Relaxed structures from a DFT study of interstitial H in amorphous InGaZnO4

They can include metastable forms and reference structures, such as a clean host or a free molecule. Learned potentials proposed many of the starting structures, and made any amorphous part.

A periodic cell (24 Ga, 1 H, 24 In, 96 O and 24 Zn atoms, charge -1), relaxed in HSE06:
169
Lattice="12.9229 0 0 0 12.9229 0 0 0 12.9229" pbc="T T T"
O 1.882 6.89 0.021
O 5.933 0.671 0.127
Ga 6.777 5.06 0.255
O 8.557 8.384 0.286
Ga 12.701 10.823 0.267
O 10.616 0.328 0.723
In 3.894 0.438 0.68
O 11.296 9.806 0.731
O 1.793 4.003 0.774
O 8.524 5.472 0.926
O 6.32 10.415 0.895
Ga 9.521 7.02 1.123
In 6.745 8.408 1.231
Ga 3.711 4.191 1.307
O 4.679 8.129 1.303
O 3.375 11.068 1.334
H 8.252 2.431 1.466
O 5.856 4.196 1.634
O 0.293 11.869 1.616
Ga 0.178 0.797 1.652
O 11.987 2.341 1.682
O 8.006 12.556 1.706
O 2.079 0.932 1.891
Zn 6.707 1.015 1.899
Ga 1.846 6.885 1.887
In 9.212 3.812 1.977
In 12.897 4.298 1.974
Ga 5.119 11.034 2.075
O 3.323 5.864 2.258
Ga 9.678 12.86 2.274
Zn 2.073 11.857 2.529
O 4.979 12.816 2.477
O 10.397 7.58 2.617
Zn 10.957 9.476 2.624
O 2.251 8.486 2.719
O 0.422 6.223 2.854
O 7.171 7.342 2.887
O 3.676 3.3 2.983
O 10.933 4.417 2.975
Ga 4.071 8.386 2.985
O 10.388 11.429 3.215
Ga 6.412 3.749 3.371
O 9.683 1.328 3.537
O 4.909 9.96 3.507
O 12.776 0.74 3.58
O 6.467 1.883 3.656
O 8.164 4.298 3.746
In 2.119 2.169 3.75
Zn 11.211 6.285 3.764
In 11.456 2.375 3.937
O 0.498 3.421 3.857
Zn 3.799 5.052 3.949
O 12.309 9.746 4.072
Zn 1.313 9.353 4.18
Zn 5.041 0.624 4.324
Ga 6.318 6.705 4.315
O 1.662 11.27 4.258
O 5.656 4.978 4.497
O 4.616 7.496 4.479
In 12.42 11.871 4.474
Zn 9.174 11.307 4.729
O 3.214 0.911 4.842
Zn 8.149 1.42 4.755
Zn 0.977 6.349 4.808
O 7.973 9.825 4.76
Zn 6.026 10.206 5.047
O 2.721 5.555 5.477
O 12.206 5.682 5.461
O 10.326 7.798 5.454
Zn 8.493 4.493 5.612
O 1.566 8.036 5.601
O 5.094 12.04 5.603
Ga 8.594 8.38 5.689
Zn 11.437 9.346 5.74
O 8.154 12.603 5.839
Zn 0.021 3.905 5.932
O 7.231 7.125 5.874
Zn 3.413 7.418 5.95
In 2.754 12.161 5.932
O 11.416 2.67 5.987
O 10.879 11.482 5.999
O 7.799 2.772 6.054
O 1.824 3.035 6.294
O 0.639 12.722 6.379
Zn 10.919 6.371 6.755
Ga 2.933 4.382 6.875
O 2.538 10.397 6.924
Zn 6.469 12.045 6.942
O 5.908 9.813 6.951
O 9.438 5.149 7.133
Zn 1.247 9.026 7.278
O 4.601 3.798 7.391
O 12.333 9.594 7.434
O 8.667 8.809 7.517
In 1.046 1.566 7.6
In 9.36 12.293 7.558
Ga 7.724 2.178 7.731
O 4.11 7.763 7.733
Zn 4.157 9.89 7.716
In 6.623 8.071 7.827
In 12.402 11.675 7.794
O 2.954 0.66 7.899
O 6.298 1.015 7.961
O 9.318 1.357 8.136
In 10.985 2.596 8.056
O 12.906 3.427 8.159
O 2.307 5.358 8.327
In 4.488 1.991 8.401
O 12.178 0.817 8.543
O 11.296 7.162 8.451
Zn 5.872 4.66 8.704
In 10.395 9.069 8.679
O 7.582 11.759 8.661
O 10.542 11.193 8.82
O 7.566 3.607 8.898
Ga 8.794 5.074 8.86
O 6.989 6.253 8.863
Ga 2.939 7 8.924
O 1.4 8.032 9.031
Zn 0.815 4.581 9.354
O 4.123 10.908 9.362
O 0.896 11.693 9.501
O 10.19 3.781 9.639
Ga 12.659 7.438 9.628
Ga 6.531 12.91 9.777
O 6.342 8.809 9.894
In 2.926 12.576 9.86
O 4.794 3.555 10.049
O 4.817 0.791 10.126
Zn 8.06 10.542 10.185
O 1.658 1.441 10.266
O 9.05 8.865 10.356
O 11.884 8.919 10.449
O 9.061 5.889 10.506
O 3.79 6.523 10.464
In 12.739 0.442 10.552
O 12.818 5.877 10.581
Ga 5.196 10.087 10.583
Zn 0.364 10.209 10.553
O 7.481 1.238 10.739
In 7.581 7.317 10.802
In 8.803 2.772 10.903
Ga 3.749 4.731 10.933
O 1.934 4.287 11.014
O 6.41 11.425 11.024
O 10.678 1.133 11.16
In 5.706 2.21 11.636
In 10.798 5.248 11.558
O 11.993 11.665 11.655
O 4.019 9.303 11.77
O 7.105 3.74 11.922
O 9.011 11.212 11.874
O 3.022 12.272 11.953
Ga 10.301 12.421 11.987
In 1.845 2.456 12.139
In 10.269 9.016 12.052
Ga 1.002 5.432 12.248
O 1.175 9.981 12.329
O 6.367 6.787 12.437
O 10.061 3.402 12.525
In 4.087 7.237 12.478
O 0.119 1.358 12.561
O 4.282 5.086 12.643
O 10.727 7.017 12.616
Ga 2.897 10.527 12.561
O 3.817 2.393 12.783
Ga 11.227 2.01 12.874
O 12.381 4.711 12.882
Zn 7.291 11.844 12.886

A periodic cell (24 Ga, 24 In, 96 O and 24 Zn atoms), relaxed in r2SCAN:
168
Lattice="12.9229 0 0 0 12.9229 0 0 0 12.9229" pbc="T T T"
O 1.829 6.883 0.032
O 5.821 0.619 0.096
Ga 11.26 2.026 0.051
O 9.778 3.107 0.059
O 8.492 8.337 0.091
Ga 6.77 5.057 0.235
Ga 12.731 10.78 0.266
In 3.796 0.418 0.676
O 1.737 4.045 0.74
O 11.261 9.846 0.739
O 10.896 0.24 0.878
O 8.543 5.474 0.864
O 6.412 10.482 0.928
Ga 9.518 7.044 1.061
In 6.707 8.433 1.178
Ga 3.682 4.161 1.254
O 4.628 8.211 1.295
O 3.367 11.062 1.3
O 8.133 12.847 1.393
O 5.847 4.104 1.55
O 0.347 11.769 1.646
Ga 0.109 0.697 1.664
O 12.082 2.375 1.728
O 2.038 0.875 1.912
Zn 6.587 0.891 1.887
Ga 1.856 6.893 1.898
In 9.311 3.855 1.98
In 12.911 4.334 1.994
Ga 5.098 10.993 2.05
O 3.343 5.855 2.248
Ga 9.694 12.919 2.284
O 4.946 12.771 2.492
O 10.332 7.645 2.579
Zn 10.9 9.543 2.627
Zn 2.09 11.796 2.564
O 7.178 7.292 2.765
O 2.277 8.472 2.778
O 3.678 3.256 2.925
O 0.413 6.262 2.866
O 10.986 4.504 3.027
Ga 4.103 8.36 3.025
O 9.603 1.601 3.294
Ga 6.339 3.659 3.286
O 10.281 11.464 3.253
O 4.945 9.946 3.513
O 12.706 0.702 3.579
O 6.454 1.812 3.612
O 8.119 4.14 3.619
In 2.119 2.115 3.726
Zn 11.162 6.355 3.8
In 11.482 2.412 3.943
O 0.552 3.431 3.886
Zn 3.748 4.981 3.929
O 12.275 9.755 4.077
Ga 6.349 6.593 4.178
Zn 1.319 9.363 4.198
Zn 5.051 0.558 4.337
O 1.656 11.269 4.304
O 5.626 4.903 4.417
O 4.724 7.49 4.518
In 12.416 11.877 4.576
Zn 8.176 1.597 4.699
Zn 0.976 6.34 4.815
O 8.031 9.708 4.806
Zn 9.169 11.26 4.833
O 3.249 0.913 4.866
Zn 6.068 10.158 5.061
O 10.409 7.587 5.406
O 2.727 5.553 5.457
O 12.254 5.632 5.505
Zn 8.245 4.734 5.62
O 7.577 6.641 5.59
O 1.553 8.04 5.623
Ga 8.653 8.181 5.619
O 5.141 11.982 5.609
Zn 11.611 9.039 5.701
O 8.186 12.747 5.749
Zn 0.066 3.874 5.935
Zn 3.431 7.407 5.935
O 11.458 2.614 5.99
O 7.768 2.93 6.027
O 10.836 11.649 6.047
In 2.72 12.199 5.993
O 1.818 3.008 6.389
O 0.608 12.728 6.409
Zn 10.964 6.185 6.828
Ga 2.906 4.4 6.887
O 5.94 9.66 6.911
O 2.562 10.398 6.939
Zn 6.528 12.24 6.858
O 9.586 4.859 7.317
Zn 1.26 9.068 7.297
O 4.583 3.801 7.357
O 12.297 9.588 7.386
O 8.675 8.521 7.455
In 9.414 12.491 7.52
In 0.95 1.585 7.705
Ga 7.674 2.306 7.706
O 4.112 7.748 7.72
Zn 4.206 9.882 7.665
In 12.319 11.689 7.805
O 2.912 0.614 7.866
O 6.274 1.099 7.91
In 6.619 8.044 7.938
In 10.84 2.881 8.02
O 9.273 1.521 8.174
O 12.813 3.509 8.177
O 2.272 5.396 8.322
In 4.41 1.99 8.364
O 11.319 7.141 8.44
O 12.041 0.84 8.559
In 10.372 9.046 8.603
O 7.593 11.85 8.557
Zn 5.801 4.63 8.691
O 6.959 6.156 8.685
O 10.415 11.185 8.814
Ga 8.638 5.149 8.91
Ga 2.929 7.032 8.918
O 7.53 3.608 9
O 1.411 8.105 9.046
Zn 0.783 4.625 9.35
O 4.175 10.899 9.32
O 0.86 11.693 9.463
Ga 12.676 7.48 9.615
Ga 6.495 0.002 9.717
In 2.898 12.533 9.81
O 4.729 3.537 10.034
O 10.227 3.8 9.966
O 6.279 8.678 9.952
O 4.779 0.77 10.087
Zn 8.29 10.776 10.104
O 1.594 1.466 10.152
O 9.053 8.987 10.288
O 11.874 8.961 10.4
In 12.667 0.459 10.54
O 8.998 6.021 10.493
O 3.76 6.539 10.461
Zn 0.39 10.212 10.53
O 12.822 5.937 10.594
Ga 5.241 10.076 10.553
O 7.431 1.181 10.777
Ga 3.701 4.745 10.907
O 6.489 11.403 10.944
In 8.795 2.679 11.031
O 1.886 4.297 10.991
In 7.662 7.5 11.028
O 10.61 1.156 11.301
In 10.799 5.332 11.432
In 5.649 2.199 11.619
O 12.009 11.652 11.66
O 4.048 9.323 11.758
O 7.086 3.707 11.934
O 9.073 11.221 11.905
O 2.922 12.27 11.913
In 10.307 9.102 11.99
In 1.797 2.455 12.074
Ga 10.358 12.421 12.149
Ga 0.937 5.407 12.266
O 1.173 9.907 12.302
O 0.118 1.335 12.546
O 6.301 6.782 12.488
In 4.051 7.244 12.477
Ga 2.882 10.516 12.522
O 4.242 5.082 12.619
O 10.752 7.069 12.575
O 3.75 2.401 12.78
O 12.266 4.59 12.801
Zn 7.263 11.912 12.773

A periodic cell (24 Ga, 1 H, 24 In, 96 O and 24 Zn atoms, charge +1), relaxed in r2SCAN:
169
Lattice="12.9229 0 0 0 12.9229 0 0 0 12.9229" pbc="T T T"
Ga 11.17 1.94 0.035
O 9.644 2.927 0.121
O 8.535 8.298 0.057
Ga 6.995 4.991 0.229
O 5.636 0.815 0.34
Ga 12.748 10.819 0.345
In 3.61 0.545 0.524
O 1.554 4.05 0.646
O 8.767 5.492 0.696
O 11.271 9.865 0.752
O 10.823 0.171 0.857
O 6.47 10.334 0.921
Ga 9.68 7.072 0.962
Ga 3.305 4.262 1.225
In 6.788 8.287 1.226
O 4.675 8.19 1.312
O 7.972 0.063 1.443
O 3.541 11.387 1.367
Ga 0.129 0.734 1.67
Zn 6.756 1.634 1.674
O 12.038 2.343 1.683
O 6.927 3.688 1.728
O 0.471 11.836 1.66
Ga 1.684 6.981 1.799
O 2.013 1.051 1.857
In 12.791 4.355 1.927
In 9.196 3.878 1.981
Ga 5.202 10.853 2.089
O 3.168 5.931 2.191
Ga 9.61 12.904 2.251
O 10.341 7.65 2.546
H 6.84 12.451 2.532
O 2.179 8.568 2.599
Zn 10.826 9.561 2.619
O 3.645 3.364 2.81
O 0.319 6.282 2.804
O 7.175 7.105 2.808
Zn 2.213 12.069 2.76
O 10.951 4.488 2.955
Ga 3.975 8.309 2.981
O 6.012 12.212 3.029
O 10.193 11.447 3.213
O 9.54 1.509 3.355
O 12.682 0.71 3.585
O 4.747 9.889 3.569
O 6.486 1.836 3.69
Ga 6.746 3.679 3.718
In 2.143 2.239 3.783
Zn 3.842 5.109 3.839
Zn 11.059 6.336 3.789
In 11.427 2.385 3.861
O 0.475 3.448 3.864
O 8.474 4.282 3.927
Zn 1.25 9.349 4.107
O 12.207 9.745 4.056
O 3.216 0.587 4.319
Ga 6.323 6.675 4.321
O 1.59 11.226 4.327
Zn 5.177 0.518 4.36
O 5.678 4.932 4.409
O 4.54 7.325 4.406
In 12.4 11.86 4.546
Zn 0.948 6.313 4.732
O 7.941 9.811 4.706
Zn 8.137 1.28 4.778
Zn 9.168 11.275 4.854
Zn 5.99 10.262 5.016
O 2.689 5.5 5.377
O 10.247 7.598 5.402
O 12.187 5.699 5.457
O 1.542 8.024 5.529
Zn 9.273 3.954 5.65
Ga 8.556 8.363 5.651
Zn 11.548 8.981 5.659
O 5.002 12.081 5.753
O 11.047 2.937 5.863
Zn 12.883 3.898 5.879
O 7.138 7.197 5.869
Zn 3.378 7.366 5.934
In 2.752 12.183 5.949
O 8.101 12.586 5.908
O 7.782 2.74 5.999
O 10.831 11.733 6.027
O 1.835 2.922 6.212
O 0.651 12.796 6.382
Ga 2.909 4.336 6.783
Zn 10.931 6.256 6.822
O 5.913 9.871 6.957
O 2.489 10.431 7.005
Zn 6.451 11.961 7.027
Zn 1.239 9.026 7.225
O 4.577 3.741 7.299
O 12.289 9.59 7.298
O 9.683 4.828 7.421
O 8.663 8.798 7.465
In 9.39 12.448 7.625
In 1.014 1.59 7.708
Ga 7.644 2.229 7.713
O 4.131 7.754 7.692
Zn 4.139 9.893 7.689
In 12.368 11.693 7.724
O 2.959 0.619 7.81
In 6.591 8.099 7.838
O 6.276 1.016 8.012
O 12.838 3.551 7.983
O 9.261 1.505 8.233
In 10.872 2.832 8.153
O 2.332 5.354 8.24
In 4.444 1.974 8.393
O 11.285 7.209 8.418
O 12.034 0.912 8.488
Zn 5.751 4.655 8.633
In 10.391 9.134 8.6
O 6.894 6.214 8.722
O 7.603 11.798 8.72
Ga 8.511 5.182 8.828
O 10.563 11.251 8.838
O 7.483 3.608 8.928
Ga 2.973 6.982 8.905
O 1.435 8.03 8.96
Zn 0.796 4.662 9.225
O 4.153 10.883 9.365
O 0.829 11.711 9.455
Ga 12.678 7.517 9.56
In 2.862 12.512 9.764
Ga 6.471 12.91 9.799
O 1.507 1.483 10.016
O 4.71 3.567 10.007
O 6.327 8.77 9.958
O 4.725 0.759 10.14
O 10.313 3.678 10.075
Zn 8.089 10.609 10.208
O 9.084 8.952 10.289
O 8.954 5.958 10.438
O 11.931 9.002 10.37
In 12.581 0.422 10.478
O 12.778 5.923 10.475
O 3.777 6.51 10.493
Ga 5.192 10.076 10.628
Zn 0.419 10.26 10.612
O 7.357 1.162 10.906
O 1.856 4.361 10.93
In 8.775 2.632 11.043
Ga 3.703 4.713 10.984
In 7.653 7.472 11.002
O 6.391 11.436 11.09
O 10.548 1.063 11.258
In 10.753 5.361 11.353
In 5.572 2.22 11.604
O 12.013 11.616 11.684
In 1.628 2.502 11.912
O 7.037 3.718 11.852
O 4.02 9.348 11.861
O 2.821 12.27 11.878
In 10.348 9.149 11.959
O 9.023 11.158 11.951
Ga 10.332 12.345 12.119
Ga 0.814 5.465 12.153
O 1.203 9.936 12.4
O 0.036 1.329 12.463
O 6.352 6.689 12.535
O 10.876 7.135 12.463
In 4.053 7.228 12.515
O 3.585 2.464 12.555
Ga 2.894 10.581 12.643
O 12.173 4.624 12.734
O 4.257 5.031 12.731
O 1.775 6.879 12.865
Zn 7.277 11.856 12.88

A periodic cell (24 Ga, 1 H, 24 In, 96 O and 24 Zn atoms, charge +1), relaxed in HSE06:
169
Lattice="12.9229 0 0 0 12.9229 0 0 0 12.9229" pbc="T T T"
Ga 11.176 1.921 0.053
O 8.532 8.292 0.059
O 9.65 2.904 0.157
Ga 7.028 4.988 0.233
O 5.614 0.88 0.323
Ga 12.75 10.795 0.29
In 3.616 0.546 0.51
O 1.542 4.054 0.652
O 8.793 5.494 0.702
O 11.288 9.844 0.72
O 10.818 0.16 0.858
O 6.479 10.307 0.933
Ga 9.693 7.081 0.961
Ga 3.282 4.303 1.231
In 6.787 8.266 1.224
O 4.678 8.158 1.297
O 3.543 11.349 1.317
O 7.958 0.058 1.432
O 0.456 11.822 1.596
Ga 0.138 0.716 1.677
Zn 6.753 1.642 1.668
O 12.063 2.326 1.683
O 6.959 3.702 1.73
Ga 1.675 6.989 1.815
O 2.046 0.967 1.904
In 12.798 4.34 1.936
In 9.213 3.891 1.988
Ga 5.192 10.836 2.071
O 3.16 5.948 2.215
Ga 9.594 12.889 2.242
O 10.374 7.655 2.533
H 6.757 12.49 2.481
O 2.186 8.568 2.616
Zn 10.839 9.586 2.606
Zn 2.156 11.926 2.64
O 3.627 3.378 2.786
O 0.324 6.265 2.816
O 7.178 7.127 2.819
O 5.888 12.302 2.914
O 10.969 4.469 2.952
Ga 3.985 8.281 2.967
O 10.109 11.401 3.168
O 9.562 1.481 3.358
O 4.779 9.857 3.541
O 12.646 0.667 3.565
O 6.512 1.845 3.687
In 2.158 2.228 3.747
Ga 6.775 3.681 3.716
Zn 11.092 6.335 3.773
In 11.436 2.362 3.858
O 0.486 3.402 3.853
O 8.502 4.268 3.928
Zn 3.851 5.096 3.853
Zn 1.273 9.368 4.134
O 12.233 9.802 4.064
Ga 6.328 6.676 4.324
O 1.65 11.261 4.31
Zn 5.184 0.541 4.376
O 5.697 4.932 4.386
O 4.544 7.319 4.406
O 3.267 0.76 4.536
In 12.463 11.88 4.623
O 7.931 9.81 4.742
Zn 8.157 1.289 4.775
Zn 0.952 6.308 4.756
Zn 9.164 11.275 4.84
Zn 5.973 10.232 5.036
O 2.693 5.487 5.39
O 10.262 7.628 5.403
O 12.188 5.687 5.461
O 1.541 8.028 5.54
Zn 9.289 3.934 5.663
Ga 8.561 8.359 5.656
Zn 11.547 9.026 5.654
O 5.036 12.04 5.723
O 11.054 2.913 5.853
Zn 12.86 3.879 5.9
O 7.145 7.196 5.867
Zn 3.379 7.357 5.934
O 8.117 12.59 5.906
O 7.789 2.739 6.001
O 10.84 11.734 6.021
In 2.778 12.208 5.957
O 1.763 2.961 6.298
O 0.649 12.778 6.403
Ga 2.874 4.345 6.816
Zn 10.922 6.265 6.817
O 5.914 9.85 6.982
O 2.515 10.442 6.97
Zn 6.467 11.96 7.018
Zn 1.248 9.052 7.232
O 4.537 3.74 7.321
O 12.299 9.617 7.3
O 9.688 4.826 7.436
O 8.672 8.776 7.473
In 9.393 12.455 7.607
In 0.999 1.588 7.738
Ga 7.642 2.23 7.711
O 4.097 7.756 7.701
Zn 4.137 9.883 7.708
In 12.354 11.701 7.749
O 2.949 0.628 7.835
In 6.615 8.097 7.844
O 6.271 1.022 8
O 12.784 3.54 8.044
O 9.264 1.505 8.206
In 10.851 2.833 8.187
O 2.299 5.379 8.255
In 4.446 1.97 8.385
O 11.299 7.235 8.399
O 12.033 0.896 8.506
Zn 5.741 4.652 8.627
In 10.387 9.133 8.6
O 6.888 6.213 8.699
O 7.608 11.82 8.716
Ga 8.495 5.182 8.825
O 10.538 11.242 8.813
O 7.466 3.618 8.901
Ga 2.949 6.997 8.919
O 1.422 8.058 8.981
Zn 0.77 4.672 9.236
O 4.141 10.874 9.384
O 0.839 11.72 9.45
Ga 12.668 7.526 9.562
In 2.871 12.519 9.763
Ga 6.478 12.92 9.799
O 1.491 1.486 10.02
O 4.695 3.575 10.017
O 6.338 8.752 9.964
O 4.734 0.763 10.123
O 10.278 3.674 10.108
Zn 8.113 10.63 10.196
O 9.086 8.959 10.29
O 8.953 5.973 10.424
O 11.919 9.009 10.365
In 12.593 0.424 10.487
O 12.76 5.941 10.484
O 3.75 6.51 10.502
Ga 5.214 10.071 10.617
Zn 0.433 10.245 10.572
O 7.351 1.192 10.882
O 1.831 4.371 10.942
Ga 3.677 4.713 10.987
In 7.665 7.477 11.014
In 8.775 2.629 11.1
O 6.407 11.432 11.082
O 10.561 1.066 11.273
In 10.746 5.365 11.35
In 5.561 2.234 11.587
O 12.017 11.623 11.66
O 4.045 9.338 11.849
In 1.614 2.513 11.9
O 7.041 3.711 11.863
In 10.345 9.138 11.948
O 9.045 11.159 11.944
O 2.838 12.274 11.864
Ga 10.349 12.345 12.118
Ga 0.795 5.478 12.163
O 10.859 7.135 12.445
O 1.219 9.935 12.357
O 0.048 1.329 12.468
O 3.552 2.445 12.524
O 6.37 6.67 12.536
In 4.05 7.223 12.505
Ga 2.909 10.575 12.591
O 12.16 4.645 12.746
O 4.225 5.041 12.728
O 1.764 6.876 12.886
Zn 7.317 11.799 12.89

A periodic cell (24 Ga, 1 H, 24 In, 96 O and 24 Zn atoms, charge +1), relaxed in r2SCAN:
169
Lattice="12.9229 0 0 0 12.9229 0 0 0 12.9229" pbc="T T T"
O 5.78 0.714 0.121
O 8.552 8.341 0.087
Ga 7.04 5.012 0.202
Ga 12.77 10.772 0.269
O 9.534 2.704 0.356
H 9.106 1.836 0.583
O 1.474 4.048 0.642
O 8.89 5.462 0.573
In 3.779 0.467 0.722
O 11.324 9.804 0.739
Ga 9.717 7.085 0.94
O 11.024 0.153 0.997
O 6.591 10.547 1.091
O 8.257 0.309 1.184
Ga 3.3 4.208 1.168
O 4.748 8.2 1.289
In 6.841 8.461 1.312
O 3.46 11.133 1.293
Ga 12.914 0.651 1.604
O 12.076 2.409 1.688
O 6.927 3.844 1.707
O 0.402 11.738 1.65
Ga 1.72 6.969 1.791
O 1.986 0.884 1.903
Zn 6.618 1.14 1.852
In 9.147 4 2.063
In 12.871 4.345 2.099
O 3.186 5.889 2.142
Ga 5.181 11.075 2.095
Ga 9.697 12.896 2.279
O 10.38 7.652 2.528
O 5.041 12.855 2.51
O 2.213 8.56 2.612
Zn 10.865 9.574 2.612
Zn 2.118 11.818 2.554
O 3.558 3.325 2.776
O 7.238 7.148 2.79
O 0.363 6.289 2.852
Ga 4.03 8.422 2.938
O 10.953 4.528 2.979
O 10.126 11.373 3.191
O 9.573 1.454 3.436
O 12.646 0.688 3.549
O 4.906 9.964 3.508
Ga 6.685 3.697 3.606
O 6.522 1.84 3.7
In 2.079 2.116 3.692
Zn 3.784 5.053 3.803
Zn 11.078 6.375 3.822
In 11.419 2.368 3.889
O 0.471 3.399 3.949
O 8.411 4.304 3.974
Zn 1.294 9.362 4.131
O 12.257 9.781 4.069
O 5.632 4.952 4.335
Ga 6.315 6.681 4.263
O 1.688 11.264 4.295
Zn 5.067 0.613 4.364
O 4.571 7.429 4.37
In 12.475 11.878 4.594
O 7.964 9.783 4.747
O 3.241 0.965 4.84
Zn 8.145 1.304 4.799
Zn 0.967 6.331 4.79
Zn 9.18 11.254 4.858
Zn 6.018 10.187 5.058
O 2.721 5.514 5.387
O 10.287 7.609 5.406
O 12.208 5.7 5.491
O 1.565 8.043 5.551
O 5.081 12.029 5.62
Zn 9.242 3.976 5.668
Ga 8.568 8.313 5.658
Zn 11.536 9.047 5.66
O 7.127 7.176 5.828
O 11.032 2.944 5.886
Zn 3.419 7.38 5.897
O 8.125 12.585 5.891
O 7.804 2.728 6.045
Zn 12.873 3.903 5.958
O 10.844 11.692 6.024
In 2.775 12.201 5.962
O 1.74 3.004 6.37
O 0.621 12.762 6.388
Ga 2.89 4.363 6.816
Zn 10.959 6.269 6.854
O 5.922 9.859 6.98
O 2.498 10.433 6.982
Zn 6.462 11.977 6.972
Zn 1.239 9.036 7.239
O 4.549 3.726 7.306
O 12.279 9.569 7.331
O 9.667 4.859 7.404
O 8.676 8.676 7.489
In 9.397 12.45 7.6
In 1.003 1.571 7.733
Ga 7.629 2.195 7.734
O 4.116 7.767 7.676
Zn 4.139 9.891 7.684
O 2.936 0.566 7.844
In 6.572 8.057 7.818
In 12.346 11.678 7.755
O 6.243 0.991 7.962
In 10.84 2.836 8.141
O 12.768 3.554 8.079
O 9.251 1.489 8.303
O 2.32 5.381 8.281
In 4.409 1.943 8.353
O 12.024 0.889 8.514
O 11.305 7.155 8.494
Zn 5.72 4.604 8.628
O 6.832 6.142 8.602
In 10.384 9.087 8.62
O 7.61 11.813 8.673
Ga 8.46 5.212 8.77
O 10.516 11.22 8.834
Ga 2.969 7.017 8.906
O 7.498 3.582 8.953
O 1.434 8.07 8.996
Zn 0.805 4.631 9.264
O 4.188 10.892 9.352
O 0.839 11.717 9.442
Ga 12.705 7.507 9.622
In 2.886 12.499 9.798
Ga 6.436 12.878 9.759
O 6.272 8.651 9.918
O 1.54 1.453 10.017
O 4.687 3.538 10.024
O 10.263 3.734 10.044
O 4.73 0.771 10.12
Zn 8.269 10.798 10.216
O 8.917 6.054 10.345
O 9.068 9.036 10.322
O 11.916 9.005 10.37
In 12.604 0.436 10.503
O 12.799 5.904 10.543
O 3.765 6.528 10.487
Zn 0.427 10.243 10.537
Ga 5.252 10.038 10.568
O 7.378 1.139 10.809
In 8.726 2.637 10.856
Ga 3.678 4.738 10.937
O 1.86 4.26 10.95
In 7.662 7.546 11.038
O 6.452 11.388 11.039
In 10.714 5.451 11.237
O 10.635 1.265 11.381
In 5.612 2.227 11.599
O 12.002 11.663 11.678
O 7.1 3.719 11.82
O 4.07 9.312 11.797
In 1.805 2.356 11.917
O 2.887 12.317 11.917
In 10.349 9.22 11.962
O 9.118 11.316 11.96
Ga 0.779 5.311 12.186
O 1.22 9.925 12.29
Ga 10.409 12.525 12.262
O 10.898 7.146 12.426
O 0.124 1.341 12.484
O 11.982 4.278 12.537
O 6.391 6.695 12.53
In 4.152 7.21 12.504
Ga 2.921 10.555 12.531
O 4.228 5.03 12.682
O 3.664 2.442 12.767
Ga 11.431 2.417 12.821
Zn 7.282 12.004 12.817
O 1.661 6.802 12.873
